Relaxed structures from a DFT study of the aqueous oxidation of the Ge-H bond of GeH(GeH3)(OH)-H (a cluster model of germanium) by peracetic acid; 3 further explicit waters, one-step oxidation

They can include metastable forms and fragments. Learned potentials proposed many of the starting structures.

The reactants' complex (2 C, 2 Ge, 16 H and 7 O atoms, singlet), relaxed in B3LYP-D4 in a continuum of water:
27
pbc="F F F"
O 0.096 -1.38 0.079
Ge 1.596 -1.612 1.129
Ge 2.364 0.596 1.819
H 1.154 -2.519 2.296
O 0.279 0.038 -2.083
O 1.07 1.148 -1.649
C 0.343 2.164 -1.126
C 1.224 3.339 -0.835
O -0.857 2.109 -0.949
O -1.913 0.187 0.946
O -3.71 -1.562 -0.216
O -1.635 -3.255 -0.888
H -0.602 -0.825 0.524
H 2.542 -2.37 0.182
H 3.048 0.506 3.197
H 3.364 1.165 0.797
H 1.149 1.536 1.918
H -0.922 -2.675 -0.52
H 2.286 3.07 -0.847
H 0.942 3.759 0.14
H 1.033 4.1 -1.609
H -2.628 -0.348 0.523
H -1.706 0.891 0.303
H -3.031 -2.22 -0.508
H 0.25 -0.548 -1.249
H -4.115 -1.238 -1.034
H -1.62 -4.054 -0.339

The products' complex (2 C, 2 Ge, 16 H and 7 O atoms, singlet), relaxed in B3LYP-D4 in a continuum of water:
27
pbc="F F F"
O 0.739 0.728 1.792
Ge 1.885 1.12 0.428
Ge 3.926 -0.156 0.79
H -0.537 0.975 -1.096
O 0.98 0.552 -1.057
O -1.526 1.161 -1.277
C -2.214 1.531 -0.21
C -3.668 1.771 -0.492
O -1.709 1.659 0.904
O 0.652 -2.15 -0.852
O -1.882 -1.732 -1.983
O 0.512 -1.998 1.852
H -0.152 1.075 1.545
H 1.922 2.646 0.242
H 4.501 0.204 2.17
H 4.934 0.206 -0.312
H 3.587 -1.654 0.729
H 0.94 -0.438 -1.079
H -4.184 2.122 0.409
H -3.771 2.508 -1.303
H -4.124 0.831 -0.843
H 0.616 -2.204 0.14
H 1.328 -2.783 -1.135
H -1.002 -1.955 -1.608
H -1.944 -0.769 -1.863
H -0.359 -2.242 2.198
H 0.549 -1.009 1.913
